Relaxed structures from a DFT study of Y on Al's site at the coherent twin boundary on (111) in Al (Fm-3m)

They can include metastable forms, forms that only their symmetry keeps from distorting, and reference structures, such as a clean host or a free molecule. Many lattices were held, and may come from another functional. Learned potentials proposed many of the starting structures, and made any amorphous part.

A periodic cell with the fault and a point defect at one site (191 Al and 1 Y atoms), relaxed in r2SCAN:
192
Lattice="8.4618 -4.8854 0 0 9.7708 0 0 0 36.9409" pbc="T T T"
Al 5.641 -3.257 2.226
Al 8.459 -3.256 2.217
Al 4.231 -0.817 2.217
Al 7.049 -0.813 2.217
Al 2.821 1.628 2.219
Al 5.644 1.63 2.217
Al 1.408 4.073 2.217
Al 4.233 4.073 2.217
Al 7.053 4.072 2.217
Al 0 6.514 2.226
Al 2.821 6.512 2.217
Al 1.41 8.953 2.217
Al 5.643 -1.626 4.53
Al 8.453 -1.623 4.509
Al 1.399 0.808 4.51
Al 4.242 0.808 4.51
Al 7.05 0.812 4.53
Al 2.821 3.27 4.51
Al 5.65 3.262 4.509
Al 8.46 3.259 4.53
Al 1.413 5.7 4.53
Al 4.228 5.7 4.53
Al 7.053 5.697 4.53
Al 2.821 8.132 4.509
Al 7.033 -2.434 6.829
Al 2.821 -0.047 6.761
Al 8.445 0.012 6.829
Al 1.37 2.466 6.761
Al 4.272 2.466 6.761
Al 7.07 2.452 6.829
Al 5.658 4.897 6.829
Al 1.409 7.308 6.829
Al 4.233 7.308 6.829
Al 0.017 0.01 6.861
Al 5.624 0.01 6.861
Al 2.821 4.866 6.861
Al 5.641 -3.257 9.192
Al 8.361 -3.23 9.192
Al 4.258 -0.915 9.192
Al 7.028 -0.801 9.192
Y 2.821 1.628 9.192
Al 5.742 1.655 9.192
Al 1.337 4.145 9.192
Al 4.305 4.145 9.192
Al 7.075 4.085 9.192
Al 0 6.514 9.192
Al 2.821 6.487 9.192
Al 1.383 8.856 9.192
Al 0.017 0.01 11.523
Al 5.624 0.01 11.523
Al 2.821 4.866 11.523
Al 7.033 -2.434 11.554
Al 2.821 -0.047 11.622
Al 8.445 0.012 11.554
Al 1.37 2.466 11.622
Al 4.272 2.466 11.622
Al 7.07 2.452 11.554
Al 5.658 4.897 11.554
Al 1.409 7.308 11.554
Al 4.233 7.308 11.554
Al 5.643 -1.626 13.854
Al 8.453 -1.623 13.874
Al 1.399 0.808 13.873
Al 4.242 0.808 13.873
Al 7.05 0.812 13.854
Al 2.821 3.27 13.873
Al 5.65 3.262 13.874
Al 8.46 3.259 13.854
Al 1.413 5.7 13.854
Al 4.228 5.7 13.854
Al 7.053 5.697 13.854
Al 2.821 8.132 13.874
Al 5.641 -3.257 16.157
Al 8.459 -3.256 16.166
Al 4.231 -0.817 16.166
Al 7.049 -0.813 16.166
Al 2.821 1.628 16.164
Al 5.644 1.63 16.166
Al 1.408 4.073 16.166
Al 4.233 4.073 16.166
Al 7.053 4.072 16.166
Al 0 6.514 16.157
Al 2.821 6.512 16.166
Al 1.41 8.953 16.166
Al 4.232 -2.443 18.463
Al 7.051 -2.443 18.463
Al 0.001 0.001 18.465
Al 2.821 -0.001 18.462
Al 5.64 0.001 18.465
Al 1.409 2.443 18.462
Al 4.232 2.443 18.462
Al 7.052 2.442 18.463
Al 0 4.886 18.463
Al 2.821 4.884 18.465
Al 5.641 4.886 18.463
Al 1.409 7.328 18.463
Al 7.051 -4.071 20.758
Al 5.641 -1.628 20.758
Al 8.461 -1.628 20.756
Al 1.41 0.814 20.76
Al 4.231 0.814 20.76
Al 7.052 0.814 20.758
Al 2.821 3.257 20.76
Al 5.642 3.258 20.756
Al 1.41 5.7 20.758
Al 4.231 5.7 20.758
Al 0 8.142 20.758
Al 2.821 8.141 20.756
Al 5.641 -3.257 23.057
Al 1.411 -0.814 23.056
Al 4.23 -0.814 23.056
Al 7.051 -0.814 23.057
Al 0 1.629 23.056
Al 2.821 1.628 23.057
Al 5.641 1.629 23.056
Al 1.41 4.07 23.056
Al 4.231 4.07 23.056
Al 7.052 4.071 23.057
Al 0 6.514 23.057
Al 2.821 6.514 23.057
Al 4.23 -2.443 25.349
Al 7.052 -2.442 25.349
Al 0 0 25.348
Al 2.821 0 25.349
Al 5.641 0 25.348
Al 1.41 2.443 25.349
Al 4.231 2.443 25.349
Al 7.051 2.443 25.349
Al 0 4.885 25.349
Al 2.821 4.885 25.348
Al 5.642 4.885 25.349
Al 1.411 7.328 25.349
Al 7.052 -4.071 27.662
Al 2.821 -1.628 27.662
Al 5.641 -1.628 27.662
Al 1.411 0.815 27.662
Al 4.23 0.815 27.662
Al 7.051 0.814 27.662
Al 0.001 3.257 27.662
Al 2.821 3.256 27.662
Al 5.64 3.257 27.662
Al 1.41 5.699 27.662
Al 4.231 5.699 27.662
Al 0 8.143 27.662
Al 4.23 -2.443 29.975
Al 7.052 -2.442 29.975
Al 0 0 29.977
Al 2.821 0 29.976
Al 5.641 0 29.977
Al 1.41 2.443 29.976
Al 4.231 2.443 29.976
Al 7.051 2.443 29.975
Al 0 4.885 29.975
Al 2.821 4.885 29.977
Al 5.642 4.885 29.975
Al 1.411 7.328 29.975
Al 5.641 -3.257 32.267
Al 1.411 -0.814 32.268
Al 4.23 -0.814 32.268
Al 7.051 -0.814 32.267
Al 0 1.629 32.268
Al 2.821 1.628 32.267
Al 5.641 1.629 32.268
Al 1.41 4.07 32.268
Al 4.231 4.07 32.268
Al 7.052 4.071 32.267
Al 0 6.514 32.267
Al 2.821 6.514 32.267
Al 7.051 -4.071 34.566
Al 5.641 -1.628 34.566
Al 8.461 -1.628 34.568
Al 1.41 0.814 34.564
Al 4.231 0.814 34.564
Al 7.052 0.814 34.566
Al 2.821 3.257 34.564
Al 5.642 3.258 34.568
Al 1.41 5.7 34.566
Al 4.231 5.7 34.566
Al 0 8.142 34.566
Al 2.821 8.141 34.568
Al 4.232 -2.443 36.861
Al 7.051 -2.443 36.861
Al 0.001 0.001 36.859
Al 2.821 -0.001 36.863
Al 5.64 0.001 36.859
Al 1.409 2.443 36.863
Al 4.232 2.443 36.863
Al 7.052 2.442 36.861
Al 0 4.886 36.861
Al 2.821 4.884 36.859
Al 5.641 4.886 36.861
Al 1.409 7.328 36.861

A periodic cell with the fault and a point defect at one site (191 Al and 1 Y atoms), relaxed in r2SCAN:
192
Lattice="8.4618 -4.8854 0 0 9.7708 0 0 0 36.9409" pbc="T T T"
Al 5.639 -3.256 2.213
Al 1.418 -0.819 2.219
Al 4.233 -0.819 2.22
Al 7.055 -0.81 2.22
Al 0 1.638 2.219
Al 2.822 1.629 2.213
Al 5.636 1.629 2.22
Al 1.407 4.075 2.22
Al 4.229 4.066 2.22
Al 7.044 4.067 2.219
Al 0 6.512 2.213
Al 2.826 6.515 2.22
Al 7.021 -4.054 4.494
Al 2.821 -1.628 4.539
Al 5.634 -1.621 4.525
Al 1.441 0.832 4.494
Al 4.241 0.817 4.525
Al 7.049 0.804 4.525
Al 0 3.257 4.539
Al 2.828 3.264 4.525
Al 5.641 3.257 4.539
Al 1.413 5.69 4.525
Al 4.221 5.702 4.525
Al 0 8.107 4.494
Al 4.239 -2.448 6.856
Al 7.01 -2.348 6.86
Al 2.923 -0.011 6.86
Al 5.641 0 6.86
Al 4.222 2.438 6.856
Al 6.991 2.36 6.86
Al 1.452 2.537 6.86
Al 0 4.895 6.856
Al 2.821 4.885 6.86
Al 5.539 4.874 6.86
Al 1.471 7.245 6.86
Y 0 0 6.966
Al 5.66 -3.268 9.197
Al 4.258 -0.831 9.222
Al 7.052 -0.783 9.222
Al 2.802 1.618 9.197
Al 5.614 1.614 9.222
Al 1.409 4.102 9.222
Al 4.204 4.055 9.222
Al 0 6.535 9.197
Al 2.848 6.499 9.222
Al 1.483 -0.856 9.321
Al 0 1.713 9.321
Al 6.978 4.029 9.321
Al 4.235 -2.445 11.546
Al 4.227 2.44 11.546
Al 0 4.89 11.546
Al 7.036 -2.435 11.555
Al 0 0 11.591
Al 2.835 0.01 11.555
Al 5.641 0 11.555
Al 7.052 2.425 11.555
Al 1.426 2.451 11.555
Al 2.821 4.885 11.555
Al 5.626 4.895 11.555
Al 1.409 7.31 11.555
Al 2.821 -1.629 13.848
Al 0 3.258 13.848
Al 5.64 3.256 13.848
Al 7.043 -4.066 13.854
Al 5.635 -1.625 13.86
Al 1.419 0.819 13.854
Al 4.237 0.818 13.86
Al 7.052 0.807 13.86
Al 2.827 3.26 13.86
Al 1.41 5.693 13.86
Al 4.225 5.703 13.86
Al 0 8.133 13.854
Al 1.412 -0.815 16.148
Al 0 1.63 16.148
Al 7.05 4.07 16.148
Al 5.64 -3.256 16.156
Al 4.228 -0.815 16.156
Al 7.053 -0.816 16.156
Al 2.822 1.629 16.156
Al 5.642 1.631 16.156
Al 1.408 4.069 16.156
Al 4.234 4.071 16.156
Al 0 6.512 16.156
Al 2.82 6.517 16.156
Al 4.231 -2.443 18.452
Al 7.052 -2.443 18.454
Al 0 0 18.453
Al 2.82 0 18.454
Al 5.641 0 18.452
Al 1.41 2.442 18.454
Al 4.231 2.443 18.452
Al 7.052 2.443 18.454
Al 0 4.885 18.452
Al 2.821 4.885 18.452
Al 5.642 4.885 18.454
Al 1.41 7.329 18.454
Al 7.052 -4.071 20.75
Al 2.821 -1.629 20.748
Al 5.642 -1.628 20.747
Al 1.41 0.814 20.75
Al 4.231 0.814 20.747
Al 7.051 0.815 20.747
Al 0 3.258 20.748
Al 2.82 3.257 20.747
Al 5.641 3.257 20.748
Al 1.411 5.7 20.747
Al 4.231 5.699 20.747
Al 0 8.142 20.75
Al 5.641 -3.257 23.046
Al 1.41 -0.814 23.045
Al 4.231 -0.814 23.048
Al 7.052 -0.814 23.048
Al 0 1.628 23.045
Al 2.821 1.629 23.046
Al 5.641 1.629 23.048
Al 1.41 4.071 23.048
Al 4.231 4.071 23.048
Al 7.052 4.071 23.045
Al 0 6.514 23.046
Al 2.821 6.514 23.048
Al 4.23 -2.442 25.34
Al 7.051 -2.444 25.339
Al 0 0 25.339
Al 2.82 0.001 25.339
Al 5.641 0 25.341
Al 1.411 2.442 25.339
Al 4.232 2.443 25.34
Al 7.053 2.443 25.339
Al 0 4.884 25.34
Al 2.821 4.885 25.341
Al 5.642 4.886 25.339
Al 1.409 7.328 25.339
Al 7.051 -4.071 27.654
Al 2.821 -1.629 27.654
Al 5.641 -1.629 27.654
Al 1.411 0.814 27.654
Al 4.23 0.815 27.654
Al 7.052 0.814 27.654
Al 0 3.257 27.654
Al 2.821 3.256 27.654
Al 5.641 3.257 27.654
Al 1.41 5.7 27.654
Al 4.231 5.7 27.654
Al 0 8.142 27.654
Al 4.231 -2.443 29.967
Al 7.051 -2.443 29.968
Al 0 0 29.967
Al 2.821 0 29.968
Al 5.641 0 29.967
Al 1.41 2.443 29.968
Al 4.231 2.443 29.967
Al 7.051 2.443 29.968
Al 0 4.886 29.967
Al 2.821 4.885 29.967
Al 5.641 4.885 29.968
Al 1.41 7.328 29.968
Al 5.64 -3.256 32.262
Al 1.411 -0.815 32.261
Al 4.231 -0.814 32.261
Al 7.051 -0.814 32.261
Al 0 1.629 32.261
Al 2.822 1.629 32.262
Al 5.641 1.628 32.261
Al 1.411 4.072 32.261
Al 4.23 4.071 32.261
Al 7.051 4.071 32.261
Al 0 6.513 32.262
Al 2.821 6.513 32.261
Al 7.052 -4.071 34.562
Al 2.821 -1.628 34.562
Al 5.642 -1.628 34.56
Al 1.41 0.814 34.562
Al 4.231 0.814 34.56
Al 7.051 0.814 34.56
Al 0 3.257 34.562
Al 2.82 3.258 34.56
Al 5.641 3.257 34.562
Al 1.411 5.7 34.56
Al 4.23 5.699 34.56
Al 0 8.142 34.562
Al 4.231 -2.443 36.857
Al 7.05 -2.442 36.858
Al 0 0 36.862
Al 2.822 0.001 36.858
Al 5.641 0 36.86
Al 1.412 2.444 36.858
Al 4.231 2.443 36.857
Al 7.052 2.441 36.858
Al 0 4.886 36.857
Al 2.821 4.885 36.86
Al 5.64 4.886 36.858
Al 1.41 7.326 36.858

A periodic cell with the fault and a point defect at one site (191 Al and 1 Y atoms), relaxed in r2SCAN:
192
Lattice="8.4618 -4.8854 0 0 9.7708 0 0 0 36.9409" pbc="T T T"
Al 8.42 -3.233 2.153
Al 4.222 -0.809 2.242
Al 7.039 -0.803 2.221
Al 5.657 1.633 2.221
Al 8.458 1.612 2.221
Al 2.863 1.653 2.153
Al 1.41 4.06 2.242
Al 4.243 4.083 2.221
Al 7.061 4.077 2.242
Al 2.824 6.498 2.221
Al 5.625 6.519 2.221
Al 1.41 8.908 2.153
Al 5.641 -1.628 4.568
Al 8.413 -1.542 4.568
Y 1.41 0.814 4.562
Al 4.33 0.813 4.568
Al 7.051 0.814 4.57
Al 8.411 3.172 4.568
Al 2.869 3.343 4.568
Al 5.642 3.257 4.568
Al 1.41 5.699 4.568
Al 4.231 5.7 4.57
Al 6.953 5.699 4.568
Al 2.871 8.057 4.568
Al 7.064 -2.45 6.887
Al 5.658 -0.005 6.909
Al 8.457 0.017 6.909
Al 4.219 2.436 6.887
Al 7.039 2.431 6.909
Al 2.825 4.902 6.909
Al 5.625 4.881 6.909
Al 1.41 7.342 6.887
Al 4.243 7.316 6.909
Al 2.861 -0.023 6.98
Al 1.41 2.49 6.98
Al 8.421 4.862 6.98
Al 5.638 -3.256 9.233
Al 8.452 -3.251 9.249
Al 4.236 -0.817 9.248
Al 7.049 -0.813 9.233
Al 2.83 1.634 9.249
Al 5.644 1.63 9.233
Al 1.41 4.077 9.248
Al 4.233 4.073 9.233
Al 7.046 4.068 9.248
Al 0 6.511 9.233
Al 2.821 6.511 9.233
Al 1.41 8.946 9.249
Al 7.046 -2.44 11.558
Al 2.823 -0.001 11.553
Al 5.643 0 11.557
Al 8.461 0.001 11.557
Al 1.41 2.446 11.553
Al 4.236 2.446 11.558
Al 7.051 2.441 11.557
Al 2.822 4.886 11.557
Al 5.64 4.886 11.557
Al 8.459 4.884 11.553
Al 1.41 7.322 11.558
Al 4.231 7.327 11.557
Al 1.41 0.814 13.847
Al 7.051 -4.071 13.85
Al 2.82 -1.629 13.85
Al 5.641 -1.628 13.851
Al 4.231 0.815 13.85
Al 7.051 0.814 13.852
Al -0.001 3.257 13.85
Al 2.821 3.257 13.85
Al 5.641 3.257 13.851
Al 1.41 5.7 13.851
Al 4.231 5.7 13.852
Al 0 8.142 13.85
Al 1.41 -0.813 16.15
Al 4.232 -0.815 16.151
Al 7.053 -0.813 16.15
Al 0.001 1.628 16.15
Al 2.819 1.628 16.15
Al 5.641 1.627 16.15
Al 8.46 1.629 16.15
Al 1.41 4.073 16.151
Al 4.229 4.072 16.15
Al 7.05 4.07 16.151
Al 2.822 6.515 16.15
Al 5.641 6.512 16.15
Al 4.232 -2.442 18.446
Al 7.052 -2.443 18.445
Al -0.001 0 18.445
Al 2.821 0 18.445
Al 5.641 -0.001 18.446
Al 1.41 2.444 18.445
Al 4.23 2.442 18.445
Al 7.051 2.443 18.446
Al 0.001 4.886 18.446
Al 2.82 4.886 18.446
Al 5.641 4.885 18.446
Al 1.41 7.329 18.445
Al 7.052 -4.071 20.74
Al 2.82 -1.628 20.74
Al 5.641 -1.628 20.742
Al 1.41 0.814 20.741
Al 4.23 0.815 20.74
Al 7.051 0.814 20.741
Al 0 3.256 20.74
Al 2.821 3.256 20.74
Al 5.641 3.257 20.742
Al 1.41 5.699 20.742
Al 4.231 5.7 20.741
Al 0.001 8.143 20.74
Al 5.643 -3.257 23.038
Al 1.41 -0.813 23.04
Al 4.231 -0.814 23.038
Al 7.052 -0.815 23.038
Al 0.001 1.628 23.04
Al 2.819 1.628 23.04
Al 5.64 1.628 23.038
Al 1.41 4.072 23.038
Al 4.23 4.07 23.038
Al 7.051 4.071 23.038
Al 0 6.515 23.038
Al 2.82 6.515 23.038
Al 4.232 -2.443 25.331
Al 7.052 -2.443 25.332
Al 0 0 25.333
Al 2.821 0 25.333
Al 5.641 -0.001 25.331
Al 1.41 2.443 25.333
Al 4.23 2.442 25.332
Al 7.051 2.443 25.331
Al 0 4.886 25.331
Al 2.82 4.886 25.331
Al 5.641 4.885 25.331
Al 1.41 7.329 25.332
Al 7.051 -4.071 27.644
Al 2.82 -1.629 27.644
Al 5.641 -1.629 27.644
Al 1.41 0.814 27.645
Al 4.231 0.815 27.644
Al 7.051 0.814 27.643
Al 0 3.257 27.644
Al 2.821 3.257 27.644
Al 5.641 3.257 27.644
Al 1.41 5.7 27.644
Al 4.231 5.7 27.643
Al 0 8.142 27.644
Al 4.231 -2.443 29.957
Al 7.05 -2.442 29.959
Al -0.001 0 29.956
Al 2.821 0 29.956
Al 5.641 0 29.957
Al 1.41 2.443 29.956
Al 4.232 2.443 29.959
Al 7.051 2.443 29.957
Al 0 4.886 29.957
Al 2.821 4.886 29.957
Al 5.641 4.885 29.957
Al 1.41 7.327 29.959
Al 4.231 -0.814 32.249
Al 7.052 -0.813 32.249
Al 5.642 1.627 32.249
Al 8.46 1.628 32.249
Al 1.41 4.071 32.249
Al 4.23 4.073 32.249
Al 7.052 4.071 32.249
Al 2.822 6.514 32.249
Al 5.64 6.513 32.249
Al 8.461 -3.256 32.252
Al 2.822 1.629 32.252
Al 1.41 8.955 32.252
Al 7.048 -4.069 34.549
Al 5.639 -1.627 34.549
Al 8.458 -1.626 34.549
Al 1.41 0.814 34.549
Al 4.235 0.816 34.549
Al 2.824 3.259 34.549
Al 5.643 3.258 34.549
Al 1.41 5.697 34.549
Al 0 8.138 34.549
Al 2.821 8.138 34.549
Al 7.051 0.814 34.556
Al 4.231 5.7 34.556
Al 7.043 -2.438 36.84
Al 2.833 -0.007 36.836
Al 4.239 2.447 36.84
Al 1.41 2.457 36.836
Al 8.45 4.878 36.836
Al 1.41 7.319 36.84
Al 4.234 -2.442 36.856
Al 5.642 -0.003 36.856
Al 7.048 2.444 36.856
Al 0.002 4.888 36.856
Al 2.818 4.888 36.856
Al 5.64 4.882 36.856

A periodic cell with the fault and a point defect at one site (191 Al and 1 Y atoms), relaxed in r2SCAN:
192
Lattice="8.4618 -4.8854 0 0 9.7708 0 0 0 36.9409" pbc="T T T"
Al 5.641 -3.257 2.262
Al 8.363 -3.257 2.26
Al 4.28 -0.9 2.26
Al 7.052 -0.815 2.261
Y 2.821 1.628 2.26
Al 5.74 1.629 2.26
Al 7.051 4.071 2.261
Al 1.361 4.156 2.26
Al 4.281 4.156 2.26
Al 0 6.514 2.262
Al 2.821 6.515 2.261
Al 1.361 8.871 2.26
Al 2.821 -1.62 4.59
Al 5.653 -1.64 4.607
Al 7.068 0.81 4.607
Al 8.45 3.245 4.607
Al 0.007 3.253 4.59
Al 5.634 3.253 4.59
Al 1.406 5.716 4.607
Al 4.235 5.716 4.607
Al 7.035 5.696 4.607
Al 1.367 0.789 4.674
Al 4.274 0.789 4.674
Al 2.821 3.307 4.674
Al 7.05 -2.439 6.912
Al 2.821 -0.013 6.931
Al 5.649 -0.005 6.927
Al 8.458 0 6.912
Al 1.399 2.449 6.931
Al 4.242 2.449 6.931
Al 7.053 2.446 6.912
Al 2.821 4.895 6.927
Al 5.645 4.885 6.912
Al 8.454 4.881 6.927
Al 1.413 7.325 6.912
Al 4.229 7.325 6.912
Al 5.641 -3.257 9.232
Al 8.459 -3.257 9.237
Al 4.232 -0.817 9.237
Al 7.055 -0.817 9.237
Al 2.821 1.628 9.237
Al 5.644 1.629 9.237
Al 1.409 4.073 9.237
Al 4.232 4.073 9.237
Al 7.048 4.069 9.237
Al 0 6.514 9.232
Al 2.821 6.518 9.237
Al 1.409 8.954 9.237
Al 2.821 -0.001 11.548
Al 1.409 2.443 11.548
Al 4.232 2.443 11.548
Al 4.231 -2.443 11.552
Al 7.051 -2.443 11.552
Al 0 0 11.551
Al 5.641 0 11.551
Al 7.052 2.442 11.552
Al 0 4.886 11.552
Al 2.821 4.885 11.551
Al 5.641 4.886 11.552
Al 1.41 7.328 11.552
Al 7.051 -4.072 13.845
Al 5.642 -1.628 13.845
Al 8.46 -1.628 13.844
Al 1.41 0.814 13.844
Al 4.231 0.814 13.844
Al 7.052 0.814 13.845
Al 2.821 3.257 13.844
Al 5.642 3.258 13.844
Al 1.411 5.7 13.845
Al 4.231 5.7 13.845
Al 0 8.142 13.845
Al 2.821 8.141 13.844
Al 5.641 -3.257 16.142
Al 1.41 -0.814 16.141
Al 4.231 -0.814 16.141
Al 7.051 -0.814 16.141
Al 0 1.629 16.141
Al 2.821 1.628 16.141
Al 5.641 1.629 16.141
Al 1.41 4.071 16.141
Al 4.231 4.071 16.141
Al 7.052 4.071 16.141
Al 0 6.514 16.142
Al 2.821 6.513 16.141
Al 4.23 -2.442 18.437
Al 7.052 -2.443 18.437
Al 0 0 18.436
Al 2.821 0 18.435
Al 5.641 0 18.436
Al 1.41 2.443 18.435
Al 4.231 2.443 18.435
Al 7.051 2.443 18.437
Al 0 4.885 18.437
Al 2.821 4.885 18.436
Al 5.641 4.885 18.437
Al 1.411 7.329 18.437
Al 7.053 -4.071 20.732
Al 2.821 -1.628 20.732
Al 5.64 -1.627 20.732
Al 1.411 0.815 20.732
Al 4.23 0.815 20.732
Al 7.05 0.814 20.732
Al 0 3.257 20.732
Al 2.821 3.256 20.732
Al 5.641 3.257 20.732
Al 1.411 5.698 20.732
Al 4.23 5.698 20.732
Al 0.001 8.143 20.732
Al 5.641 -3.257 23.029
Al 1.411 -0.814 23.03
Al 4.23 -0.814 23.03
Al 7.052 -0.814 23.029
Al 0.001 1.629 23.03
Al 2.821 1.628 23.029
Al 5.641 1.629 23.03
Al 1.41 4.071 23.03
Al 4.231 4.071 23.03
Al 7.051 4.071 23.029
Al 0 6.514 23.029
Al 2.821 6.514 23.029
Al 4.23 -2.443 25.322
Al 7.052 -2.442 25.322
Al 0 0 25.323
Al 2.821 0 25.321
Al 5.641 0 25.323
Al 1.41 2.443 25.321
Al 4.231 2.443 25.321
Al 7.051 2.443 25.322
Al 0 4.885 25.322
Al 2.821 4.885 25.323
Al 5.642 4.885 25.322
Al 1.411 7.328 25.322
Al 7.052 -4.07 27.634
Al 2.821 -1.629 27.635
Al 5.64 -1.629 27.634
Al 1.411 0.814 27.634
Al 4.231 0.814 27.634
Al 7.051 0.815 27.634
Al -0.001 3.257 27.635
Al 2.821 3.257 27.634
Al 5.642 3.257 27.635
Al 1.409 5.699 27.634
Al 4.232 5.699 27.634
Al 0.001 8.142 27.634
Al 4.232 -2.442 29.946
Al 7.051 -2.444 29.946
Al 0.001 0 29.947
Al 2.821 -0.002 29.949
Al 5.64 0 29.947
Al 1.409 2.444 29.949
Al 4.232 2.444 29.949
Al 7.052 2.441 29.946
Al 0.001 4.886 29.946
Al 2.821 4.885 29.947
Al 5.64 4.886 29.946
Al 1.409 7.328 29.946
Al 5.641 -3.257 32.247
Al 8.458 -3.256 32.241
Al 4.231 -0.818 32.241
Al 7.05 -0.814 32.24
Al 2.821 1.628 32.24
Al 5.644 1.63 32.241
Al 1.408 4.073 32.241
Al 4.234 4.073 32.241
Al 7.053 4.072 32.24
Al 0 6.514 32.247
Al 2.821 6.513 32.24
Al 1.41 8.953 32.241
Al 8.453 -1.624 34.536
Al 1.398 0.807 34.533
Al 4.243 0.807 34.533
Al 2.821 3.271 34.533
Al 5.65 3.262 34.536
Al 2.821 8.133 34.536
Al 5.646 -1.628 34.55
Al 7.053 0.81 34.55
Al 8.457 3.258 34.55
Al 1.413 5.703 34.55
Al 4.228 5.703 34.55
Al 7.05 5.695 34.55
Al 2.821 -0.053 36.792
Al 1.365 2.469 36.792
Al 4.276 2.469 36.792
Al 7.035 -2.438 36.855
Al 0.007 0.004 36.873
Al 5.634 0.004 36.873
Al 8.449 0.012 36.855
Al 7.068 2.448 36.855
Al 2.821 4.877 36.873
Al 5.654 4.897 36.855
Al 1.407 7.311 36.855
Al 4.235 7.311 36.855

A periodic cell with the fault and a point defect at one site (191 Al and 1 Y atoms), relaxed in r2SCAN:
192
Lattice="8.4618 -4.8854 0 0 9.7708 0 0 0 36.9409" pbc="T T T"
Al 5.649 -3.261 2.284
Al 4.247 -0.818 2.302
Al 7.046 -0.798 2.302
Al 2.813 1.624 2.284
Al 5.63 1.616 2.302
Al 1.415 4.087 2.302
Al 4.214 4.068 2.302
Al 0 6.523 2.284
Al 2.832 6.501 2.302
Al 1.455 -0.84 2.365
Al 0 1.68 2.365
Al 7.007 4.046 2.365
Al 7.04 -4.064 4.627
Al 2.828 -1.633 4.625
Al 5.638 -1.629 4.611
Al 1.422 0.821 4.627
Al 4.232 0.817 4.611
Al 7.053 0.812 4.611
Al 0 3.265 4.625
Al 2.823 3.257 4.611
Al 5.634 3.253 4.625
Al 1.409 5.697 4.611
Al 4.23 5.702 4.611
Al 0 8.129 4.627
Al 4.233 -2.444 6.915
Al 7.052 -2.44 6.914
Al 0 0 6.916
Al 2.823 -0.002 6.914
Al 5.641 0 6.909
Al 1.41 2.445 6.914
Al 4.229 2.441 6.915
Al 7.049 2.442 6.914
Al 0 4.888 6.915
Al 2.821 4.885 6.909
Al 5.639 4.883 6.914
Al 1.413 7.327 6.914
Al 5.641 -3.257 9.228
Al 1.412 -0.815 9.227
Al 4.231 -0.814 9.228
Al 7.051 -0.814 9.228
Al 0 1.63 9.227
Al 2.821 1.628 9.228
Al 5.641 1.628 9.228
Al 1.411 4.071 9.228
Al 4.231 4.072 9.228
Al 7.05 4.07 9.227
Al 0 6.514 9.228
Al 2.82 6.513 9.228
Al 4.23 -2.442 11.539
Al 7.051 -2.442 11.543
Al 0 0 11.548
Al 2.821 0 11.543
Al 5.641 0 11.541
Al 1.411 2.443 11.543
Al 4.232 2.443 11.539
Al 7.051 2.442 11.543
Al 0 4.885 11.539
Al 2.821 4.885 11.541
Al 5.641 4.886 11.543
Al 1.41 7.328 11.543
Al 7.051 -4.071 13.835
Al 2.821 -1.629 13.834
Al 5.641 -1.628 13.834
Al 1.411 0.814 13.835
Al 4.231 0.814 13.834
Al 7.051 0.814 13.834
Al 0 3.258 13.834
Al 2.821 3.257 13.834
Al 5.641 3.257 13.834
Al 1.41 5.699 13.834
Al 4.231 5.7 13.834
Al 0 8.142 13.835
Al 5.641 -3.257 16.131
Al 1.41 -0.814 16.13
Al 4.23 -0.814 16.132
Al 7.052 -0.815 16.132
Al 0 1.628 16.13
Al 2.821 1.629 16.131
Al 5.642 1.629 16.132
Al 1.41 4.071 16.132
Al 4.232 4.071 16.132
Al 7.052 4.071 16.13
Al 0 6.514 16.131
Al 2.82 6.514 16.132
Al 4.231 -2.443 18.427
Al 7.052 -2.444 18.427
Al 0 0 18.427
Al 2.82 0 18.427
Al 5.641 0 18.427
Al 1.41 2.442 18.427
Al 4.231 2.443 18.427
Al 7.052 2.444 18.427
Al 0 4.885 18.427
Al 2.821 4.885 18.427
Al 5.642 4.885 18.427
Al 1.41 7.329 18.427
Al 7.052 -4.071 20.724
Al 2.821 -1.629 20.723
Al 5.642 -1.629 20.721
Al 1.41 0.814 20.724
Al 4.23 0.814 20.721
Al 7.052 0.815 20.721
Al 0 3.257 20.723
Al 2.82 3.256 20.721
Al 5.641 3.257 20.723
Al 1.41 5.7 20.721
Al 4.232 5.7 20.721
Al 0 8.143 20.724
Al 5.641 -3.257 23.02
Al 1.411 -0.814 23.019
Al 4.231 -0.814 23.02
Al 7.051 -0.814 23.02
Al 0 1.629 23.019
Al 2.821 1.629 23.02
Al 5.641 1.628 23.02
Al 1.41 4.071 23.02
Al 4.231 4.071 23.02
Al 7.051 4.071 23.019
Al 0 6.513 23.02
Al 2.821 6.514 23.02
Al 4.232 -2.443 25.315
Al 7.051 -2.442 25.311
Al 0 0 25.306
Al 2.821 0 25.311
Al 5.641 0 25.313
Al 1.41 2.443 25.311
Al 4.23 2.442 25.315
Al 7.051 2.442 25.311
Al 0 4.886 25.315
Al 2.821 4.885 25.313
Al 5.641 4.885 25.311
Al 1.411 7.328 25.311
Al 7.05 -4.07 27.626
Al 2.821 -1.628 27.626
Al 5.641 -1.628 27.626
Al 1.412 0.815 27.626
Al 4.231 0.814 27.626
Al 7.051 0.814 27.626
Al 0 3.257 27.626
Al 2.82 3.257 27.626
Al 5.641 3.257 27.626
Al 1.411 5.7 27.626
Al 4.231 5.699 27.626
Al 0 8.141 27.626
Al 4.229 -2.441 29.939
Al 7.049 -2.442 29.94
Al 0 0 29.938
Al 2.823 0.002 29.94
Al 5.641 0 29.945
Al 1.413 2.443 29.94
Al 4.233 2.444 29.939
Al 7.052 2.44 29.94
Al 0 4.883 29.939
Al 2.821 4.885 29.945
Al 5.639 4.887 29.94
Al 1.41 7.325 29.94
Al 5.634 -3.253 32.229
Al 1.422 -0.821 32.227
Al 4.232 -0.817 32.243
Al 7.053 -0.812 32.243
Al 0 1.642 32.227
Al 2.828 1.633 32.229
Al 5.638 1.629 32.243
Al 1.409 4.073 32.243
Al 4.23 4.069 32.243
Al 7.04 4.064 32.227
Al 0 6.505 32.229
Al 2.823 6.514 32.243
Al 7.007 -4.046 34.489
Al 1.455 0.84 34.489
Al 0 8.091 34.489
Al 2.813 -1.624 34.57
Al 5.63 -1.616 34.552
Al 4.247 0.818 34.552
Al 7.046 0.798 34.552
Al 0 3.248 34.57
Al 2.832 3.27 34.552
Al 5.649 3.261 34.57
Al 1.415 5.683 34.552
Al 4.214 5.703 34.552
Al 4.231 -2.443 36.897
Al 7.002 -2.358 36.897
Y 0 0 36.897
Al 2.919 0 36.897
Al 5.641 0 36.897
Al 4.231 2.443 36.897
Al 7.002 2.358 36.897
Al 1.459 2.528 36.897
Al 0 4.885 36.897
Al 2.821 4.885 36.897
Al 5.543 4.885 36.897
Al 1.459 7.243 36.897
